Relaxed structures from a DFT study of an adlayer of dmbd on Ru(10-11)

They can include metastable forms and reference structures, such as a clean host or a free molecule. Learned potentials proposed many of the starting structures, and made any amorphous part.

A slab (C36H60Ru96), relaxed in rev-vdW-DF2 with the first 48 atoms held:
192
Lattice="12.7002 0 0 -2.2867 12.4927 0 0 0 25" pbc="T T F"
Ru -0.196 1.928 6
Ru 6.154 1.928 6
Ru 1.54 4.01 6
Ru 7.89 4.01 6
Ru 3.275 6.092 6
Ru 9.625 6.092 6
Ru -1.339 8.174 6
Ru 5.011 8.174 6
Ru 0.396 10.256 6
Ru 6.746 10.256 6
Ru 2.132 12.338 6
Ru 8.482 12.338 6
Ru 2.401 1.528 6.343
Ru 8.751 1.528 6.343
Ru 4.136 3.61 6.343
Ru 10.486 3.61 6.343
Ru -0.478 5.692 6.343
Ru 5.872 5.692 6.343
Ru 1.257 7.774 6.343
Ru 7.607 7.774 6.343
Ru 2.993 9.856 6.343
Ru 9.343 9.856 6.343
Ru -1.622 11.938 6.343
Ru 4.728 11.938 6.343
Ru 4.419 1.61 8.058
Ru 10.769 1.61 8.058
Ru -0.196 3.692 8.058
Ru 6.154 3.692 8.058
Ru 1.54 5.774 8.058
Ru 7.89 5.774 8.058
Ru 3.275 7.856 8.058
Ru 9.625 7.856 8.058
Ru -1.339 9.939 8.058
Ru 5.011 9.939 8.058
Ru 0.396 12.021 8.058
Ru 6.746 12.021 8.058
Ru 0.665 1.21 8.401
Ru 7.015 1.21 8.401
Ru 2.401 3.292 8.401
Ru 8.751 3.292 8.401
Ru 4.136 5.374 8.401
Ru 10.486 5.374 8.401
Ru -0.478 7.456 8.401
Ru 5.872 7.456 8.401
Ru 1.257 9.539 8.401
Ru 7.607 9.539 8.401
Ru 2.993 11.621 8.401
Ru 9.343 11.621 8.401
Ru 9.031 1.3 10.134
Ru 4.405 3.389 10.145
Ru 10.756 3.388 10.138
Ru -0.22 5.463 10.142
Ru 6.144 5.46 10.148
Ru 1.528 7.559 10.125
Ru 7.867 7.555 10.139
Ru 9.592 9.642 10.148
Ru 5.008 11.716 10.117
Ru 2.669 1.28 10.166
Ru 3.268 9.622 10.159
Ru -1.351 11.715 10.175
Ru 5.253 0.893 10.487
Ru 11.628 0.917 10.5
Ru 0.684 2.997 10.469
Ru 7.016 2.954 10.48
Ru 2.392 5.085 10.496
Ru 8.723 5.083 10.499
Ru 4.119 7.122 10.491
Ru 10.472 7.16 10.466
Ru 5.847 9.217 10.482
Ru -0.506 9.256 10.49
Ru 1.261 11.313 10.482
Ru 7.58 11.317 10.478
Ru 7.401 0.916 12.128
Ru 9.073 3.021 12.121
Ru -0.188 7.176 12.099
Ru 6.187 7.173 12.124
Ru 1.551 9.318 12.121
Ru 7.905 9.267 12.142
Ru 3.327 11.332 12.124
Ru 9.635 11.39 12.121
Ru 1.04 0.912 12.177
Ru 2.711 3.081 12.156
Ru 4.465 5.102 12.166
Ru 10.814 5.116 12.15
Ru 5.317 2.606 12.413
Ru 0.678 4.734 12.392
Ru 10.497 8.893 12.406
Ru 3.618 0.568 12.522
Ru 11.706 2.659 12.513
Ru 2.419 6.793 12.541
Ru 8.786 6.794 12.547
Ru 4.156 8.85 12.461
Ru 9.959 0.586 12.569
Ru 7.027 4.681 12.568
Ru 5.917 10.934 12.562
Ru -0.517 10.908 12.776
C 0.971 7.988 13.824
H 9.209 3.36 14.01
H 1.017 9.131 13.963
C 0.273 1.969 14.125
C 8.08 3.555 14.078
H 3.92 4.43 14.098
H 10.419 4.911 14.081
H -0.111 7.741 14.06
H 7.836 9.507 14.132
H 9.81 12.109 14.139
H 7.243 0.453 14.213
H 0.671 0.911 14.19
H 5.475 2.401 14.211
C 2.935 3.847 14.18
C 9.946 5.938 14.154
H 6.231 8.759 14.21
H 10.452 8.847 14.236
C 6.714 9.764 14.182
H 3.781 11.603 14.194
C 4.897 11.809 14.201
C 4.695 1.514 14.272
H 2.178 4.638 14.326
C 8.721 12.29 14.261
C -1.674 9.872 14.402
H 1.028 2.662 14.471
H 7.58 2.682 14.503
C 3.573 9.062 14.491
H 1.585 11.544 14.54
H 5.338 0.687 14.58
C 11.643 2.214 14.639
C 8.58 5.984 14.64
H 10.642 6.63 14.632
H 2.756 9.784 14.596
C 10.665 1.127 14.705
C 7.697 4.812 14.679
C 1.887 7.234 14.657
H 10.175 10.487 14.736
C 0.503 11.349 14.655
C 3.227 7.692 14.775
H 8.204 11.482 14.774
H 4.461 9.397 15.03
H 0.047 12.311 14.963
H 5.225 7.075 15.189
H 0.45 5.776 15.335
C 3.823 1.876 15.399
C 3.003 2.962 15.363
H -0.511 4.155 15.385
H 8.899 7.957 15.433
C 6.435 10.42 15.501
C 5.443 11.341 15.52
H 5.956 3.924 15.629
H 4.027 5.837 15.603
C 4.216 6.915 15.595
C 8.286 7.074 15.637
H 7.236 7.385 15.604
C -0.853 9.61 15.63
H 8.894 0.479 15.715
C 11.525 3.328 15.657
C 1.271 6.393 15.732
C 0.27 10.341 15.745
C 9.655 1.245 15.815
H 10.511 3.737 15.752
C 6.742 4.661 15.848
H 9.168 2.224 15.871
H 6.256 5.593 16.143
H 1.995 5.759 16.243
H 11.115 7.691 16.344
H 1.34 3.916 16.381
H 4.555 0.17 16.492
H 0.833 7.072 16.487
H 8.194 9.726 16.531
H 6.808 0.456 16.633
C 2.211 3.3 16.603
H 4.208 7.282 16.64
H 2.251 10.372 16.587
C 3.987 1.086 16.67
H 11.82 2.964 16.66
H 7.306 4.295 16.73
H 8.506 6.738 16.67
C -1.423 8.723 16.698
C 7.136 9.941 16.742
H 10.165 1.08 16.785
C 4.85 11.908 16.781
C 1.21 10.242 16.916
H 10.289 9.097 17.019
H 3.026 0.8 17.122
H 1.849 2.396 17.114
H 6.693 9.008 17.133
H 3.966 11.329 17.095
H 2.83 3.851 17.339
H 4.535 1.673 17.432
H 1.149 9.264 17.414
H -0.789 8.677 17.593
H 7.101 10.684 17.55
H 5.554 11.896 17.624
H 1.013 11.016 17.678

A slab (C36H60Ru96), relaxed in rev-vdW-DF2 with the first 48 atoms held:
192
Lattice="12.7002 0 0 -2.2867 12.4927 0 0 0 25" pbc="T T F"
Ru -0.196 1.928 6
Ru 6.154 1.928 6
Ru 1.54 4.01 6
Ru 7.89 4.01 6
Ru 3.275 6.092 6
Ru 9.625 6.092 6
Ru -1.339 8.174 6
Ru 5.011 8.174 6
Ru 0.396 10.256 6
Ru 6.746 10.256 6
Ru 2.132 12.338 6
Ru 8.482 12.338 6
Ru 2.401 1.528 6.343
Ru 8.751 1.528 6.343
Ru 4.136 3.61 6.343
Ru 10.486 3.61 6.343
Ru -0.478 5.692 6.343
Ru 5.872 5.692 6.343
Ru 1.257 7.774 6.343
Ru 7.607 7.774 6.343
Ru 2.993 9.856 6.343
Ru 9.343 9.856 6.343
Ru -1.622 11.938 6.343
Ru 4.728 11.938 6.343
Ru 4.419 1.61 8.058
Ru 10.769 1.61 8.058
Ru -0.196 3.692 8.058
Ru 6.154 3.692 8.058
Ru 1.54 5.774 8.058
Ru 7.89 5.774 8.058
Ru 3.275 7.856 8.058
Ru 9.625 7.856 8.058
Ru -1.339 9.939 8.058
Ru 5.011 9.939 8.058
Ru 0.396 12.021 8.058
Ru 6.746 12.021 8.058
Ru 0.665 1.21 8.401
Ru 7.015 1.21 8.401
Ru 2.401 3.292 8.401
Ru 8.751 3.292 8.401
Ru 4.136 5.374 8.401
Ru 10.486 5.374 8.401
Ru -0.478 7.456 8.401
Ru 5.872 7.456 8.401
Ru 1.257 9.539 8.401
Ru 7.607 9.539 8.401
Ru 2.993 11.621 8.401
Ru 9.343 11.621 8.401
Ru 9.04 1.311 10.12
Ru 10.751 3.379 10.133
Ru -0.207 5.475 10.137
Ru 1.533 7.539 10.121
Ru 7.875 7.541 10.104
Ru 3.254 9.636 10.136
Ru -1.352 11.718 10.148
Ru 4.98 11.716 10.126
Ru 2.674 1.304 10.152
Ru 4.418 3.38 10.157
Ru 6.151 5.468 10.164
Ru 9.619 9.645 10.164
Ru 5.268 0.914 10.482
Ru 11.628 0.892 10.466
Ru 0.655 2.994 10.508
Ru 7.003 2.996 10.499
Ru 2.386 5.055 10.503
Ru 8.738 5.066 10.486
Ru 4.114 7.134 10.479
Ru 10.496 7.155 10.487
Ru -0.49 9.207 10.458
Ru 5.829 9.225 10.486
Ru 1.225 11.331 10.499
Ru 7.565 11.323 10.5
Ru 0.99 0.95 12.144
Ru 7.373 0.927 12.071
Ru 9.14 2.974 12.14
Ru 10.847 5.094 12.119
Ru 6.142 7.163 12.139
Ru 1.547 9.257 12.129
Ru 7.888 9.284 12.08
Ru 3.298 11.353 12.123
Ru 9.676 11.363 12.143
Ru 2.729 3.036 12.155
Ru 4.508 5.118 12.155
Ru -0.198 7.162 12.192
Ru 2.38 6.8 12.394
Ru 8.763 6.81 12.374
Ru 5.354 2.646 12.486
Ru 11.652 2.614 12.534
Ru 4.117 8.876 12.513
Ru 10.45 8.873 12.459
Ru -0.467 10.936 12.528
Ru 3.59 0.541 12.585
Ru 9.91 0.461 12.613
Ru 0.759 4.673 12.615
Ru 7.153 4.692 12.609
Ru 5.89 10.887 12.591
H 7.432 0.973 14.005
H 1.123 1.25 14.037
H 10.834 5.893 13.953
C 5.192 6.735 14
H 2.929 11.118 13.988
C 8.332 0.262 14.064
C 0.058 1.675 14.104
H 4.68 5.725 14.102
C -0.945 6.565 14.148
C 9.236 8.194 14.125
H 1.663 9.631 14.069
C 0.551 9.859 14.105
C 2.505 12.176 14.13
C 2.477 3.285 14.239
C 8.407 3.8 14.198
H 8.625 7.172 14.155
H 6.682 8.704 14.221
H 5.437 11.751 14.165
H 8.364 2.705 14.318
H 8.083 10.819 14.251
H 9.602 11.713 14.333
C 8.494 11.838 14.293
H 9.421 4.174 14.364
C 4.212 7.784 14.398
H 8.431 8.899 14.39
C 6.019 9.557 14.406
H 3.285 3.958 14.544
H -0.157 5.898 14.522
H 2.493 6.432 14.488
H -0.015 9.03 14.526
H 5.54 0.306 14.623
H 12.122 0.988 14.641
H 6.354 2.058 14.62
C 5.621 2.877 14.617
C -0.022 3.042 14.564
C 1.176 3.884 14.639
C 0.208 11.171 14.617
H 2.659 2.289 14.671
H 6.064 6.666 14.666
C 4.659 9.109 14.717
C 1.203 12.243 14.748
C 7.452 4.535 15.024
H 4.679 2.555 15.058
C 2.961 7.283 15.056
H 2.192 8.046 15.203
H 6.441 10.221 15.179
H 10.694 2.652 15.344
C 6.157 4.054 15.259
C -1.357 7.462 15.26
C 10.164 8.155 15.279
H -1.688 10.455 15.316
C 8.954 0.445 15.424
C 7.94 12.48 15.535
C 11.557 3.299 15.555
H 11.218 4.345 15.551
C -0.929 11.187 15.608
H 9.059 5.833 15.68
H -1.402 12.172 15.679
H 2.874 9.862 15.796
C 3.971 9.889 15.816
H 4.281 10.943 15.815
C 1.301 4.57 15.995
C 8.033 5.57 15.964
H 7.449 6.502 16.033
H 3.207 6.853 16.047
C 3.418 0.513 16.062
H 2.164 5.232 16.053
H 2.46 1.021 16.24
H 4.221 1.251 16.157
H 0.553 7.214 16.247
H 4.271 4.437 16.254
H 0.414 5.119 16.318
H 8.824 9.483 16.342
H 7.942 2.07 16.442
C 5.341 4.643 16.381
H 7.101 0.52 16.531
C 8.104 0.982 16.542
H 5.483 5.722 16.527
C -0.479 7.484 16.49
H 11.9 3.074 16.583
C 9.631 8.768 16.554
H -0.57 10.926 16.624
H 11.882 0.663 16.749
H 1.471 3.771 16.746
H 4.287 9.462 16.788
C 8.732 12.473 16.812
H 1.264 12.281 16.888
H 8.076 5.151 16.988
H -0.464 8.475 16.966
H 9.145 11.474 17.017
H 9.197 7.978 17.196
H 10.393 9.279 17.158
H 5.649 4.15 17.325
H -0.835 6.767 17.255
H 8.542 0.802 17.532
H 10.425 0.292 17.68
